Cs4TiSe4 (P-43m)

The formula and the starting structure were drawn at random, so another structure may well be more stable.

Structure relaxed by PBEsol in the program VASP. Also run on that structure: the hybrid HSE06 (VASP). Relaxed separately: the machine-learned potential PET-OMAD-S and r2SCAN (GPAW).

The HSE06 k-mesh misses a band edge, which was reached by a step of 0.10 eV along the PBEsol bands.

Band gap (eV): PBEsol gives 2.15, HSE06 gives 3.15, r2SCAN gives 2.48
Formation energy (eV/atom): PBEsol gives −1.209, PET-OMAD-S gives −1.214, r2SCAN gives −1.441
Volume per atom (Å³): PBEsol gives 39.44, PET-OMAD-S gives 39.19, r2SCAN gives 41.25
Bulk modulus (GPa): PBEsol gives 13, PET-OMAD-S gives 13
Harmonic-mean electron mass (m_e): PBEsol gives 1.632
Shear modulus (GPa): PBEsol gives 7, PET-OMAD-S gives 6
Highest TO phonon at Γ (cm⁻¹): PBEsol gives 328, PET-OMAD-S gives 326

In PBEsol the gap is nearly direct; the valence edge is mainly Se p; the conduction edge is mainly Ti d.

At 0 K, PBEsol finds no imaginary vibration at the zone centre.

The crystal is cubic (P-43m). Its primitive cell in fractional coordinates:
a, b, c = 7.08, 7.08, 7.08 Å; α, β, γ = 90°, 90°, 90°
Ti 0.5 0.5 0.5
Se 0.6956 0.6956 0.3044
Se 0.3044 0.3044 0.3044
Se 0.3044 0.6956 0.6956
Se 0.6956 0.3044 0.6956
Cs 0.2083 0.7917 0.2083
Cs 0.7917 0.2083 0.2083
Cs 0.2083 0.2083 0.7917
Cs 0.7917 0.7917 0.7917

Computing times, on virtual CPUs of a shared server
Method | k-points | One run
PBEsol (VASP) | 4×4×4 | not given
r2SCAN (GPAW) | 4×4×4 | 9.2 min on 8 CPUs
HSE06 (VASP) | 2×2×2 | not given
PET-OMAD-S | n/a | under 1 s on 1 CPU
One run is the wall time to compute the 9-atom cell from scratch, at fixed geometry with those k-points, plus any analysis of its bands, orbitals and charges, which differs between methods.